Relaxed surfaces of Tl4Sr3O5 (C2/m)

Miller indices refer to the conventional cell with roughly a = 18.8 Å, b = 3.6 Å, c = 15.1 Å, beta = 95.9°. A slab's termination, or an adsorbate's site, needn't be the most stable one. Unless it was free, the lattice is the bulk crystal's, which may come from another functional.

A (100) slab (20 O, 12 Sr and 16 Tl atoms), relaxed in r2SCAN:
48
Lattice="3.5673 0 0 0 15.0611 0 0 0 32.7842" pbc="T T F"
Tl 0 4.874 7.657
Tl 1.784 1.666 8.263
Tl 0 13.585 8.884
O 1.784 5.952 9.057
O 0 2.843 9.611
Tl 1.784 10.45 9.575
Sr 0 7.281 10.129
O 1.784 14.802 10.224
Sr 1.784 4.184 10.767
O 0 11.698 10.808
Sr 0 1.069 11.391
O 1.784 8.572 11.432
O 0 5.571 11.992
Sr 1.784 13.037 12.035
O 1.784 2.402 12.616
Sr 0 9.933 12.658
O 0 14.349 13.209
Sr 1.784 6.826 13.314
O 1.784 11.256 13.845
Tl 0 3.652 13.862
O 0 8.188 14.373
Tl 1.784 0.543 14.53
Tl 0 12.473 15.16
Tl 1.784 9.255 15.75
Tl 1.784 5.806 17.034
Tl 0 2.588 17.624
Tl 1.784 14.519 18.255
O 0 6.873 18.411
O 1.784 3.805 18.94
Tl 0 11.409 18.922
Sr 1.784 8.235 19.47
O 0 0.712 19.576
Sr 0 5.128 20.126
O 1.784 12.659 20.168
Sr 1.784 2.024 20.749
O 0 9.49 20.792
O 1.784 6.489 21.352
Sr 0 13.992 21.394
O 0 3.363 21.977
Sr 1.784 10.877 22.017
O 1.784 0.259 22.56
Sr 0 7.78 22.655
Tl 1.784 4.611 23.209
O 0 12.218 23.173
O 1.784 9.109 23.727
Tl 0 1.476 23.9
Tl 1.784 13.395 24.521
Tl 0 10.187 25.128

A (401) slab (30 O, 18 Sr and 24 Tl atoms), relaxed in r2SCAN:
72
Lattice="3.5673 0 0 -1.7837 32.4567 0 0 0 30.5051" pbc="T T F"
Tl 0 2.158 7.707
Tl 1.784 8.205 7.919
O 1.784 3.581 8.736
O 0 9.64 8.856
Tl 0 31.72 9.205
Sr 0 5.185 9.371
Sr 1.784 11.222 9.619
O 0 0.766 10.17
O 1.784 6.749 10.277
O 0 12.747 10.486
Tl 1.784 28.886 10.689
Sr 1.784 2.389 10.885
Sr 0 8.406 11.037
Tl 1.784 14.354 11.058
O 0 30.427 11.632
O 0 4.052 11.652
O 1.784 10.043 11.764
Tl 1.784 20.195 11.978
Tl 0 26.083 12.25
Sr 1.784 32.034 12.376
Sr 1.784 5.638 12.552
Tl 0 11.532 12.747
O 0 21.633 13.009
O 1.784 27.621 13.077
O 1.784 1.18 13.202
O 0 7.245 13.204
Tl 0 17.285 13.474
Sr 1.784 23.208 13.665
Sr 0 29.256 13.869
Tl 0 2.77 14
Tl 1.784 8.657 14.201
O 1.784 18.811 14.414
O 0 24.803 14.564
O 1.784 30.853 14.633
Tl 1.784 14.461 14.97
Sr 0 20.419 15.144
Sr 1.784 26.463 15.361
Tl 0 32.421 15.535
O 0 16.029 15.872
O 1.784 22.079 15.941
O 0 28.071 16.091
Tl 1.784 5.768 16.304
Tl 0 11.655 16.505
Sr 1.784 17.626 16.636
Sr 0 23.673 16.84
Tl 1.784 29.597 17.031
O 0 7.18 17.301
O 1.784 13.245 17.303
O 0 19.261 17.428
O 1.784 25.249 17.496
Tl 0 2.893 17.758
Sr 1.784 8.788 17.953
Sr 0 14.848 18.129
Tl 1.784 20.799 18.256
Tl 0 26.687 18.528
O 1.784 4.382 18.741
O 0 10.374 18.853
O 1.784 16.455 18.873
Tl 1.784 0.071 19.447
Sr 0 6.019 19.469
Sr 1.784 12.036 19.62
Tl 0 17.996 19.816
O 0 1.678 20.019
O 1.784 7.676 20.228
O 0 13.659 20.335
Sr 1.784 3.203 20.886
Sr 0 9.24 21.134
Tl 1.784 15.162 21.3
O 0 4.785 21.649
O 1.784 10.845 21.769
Tl 1.784 6.22 22.586
Tl 0 12.267 22.798
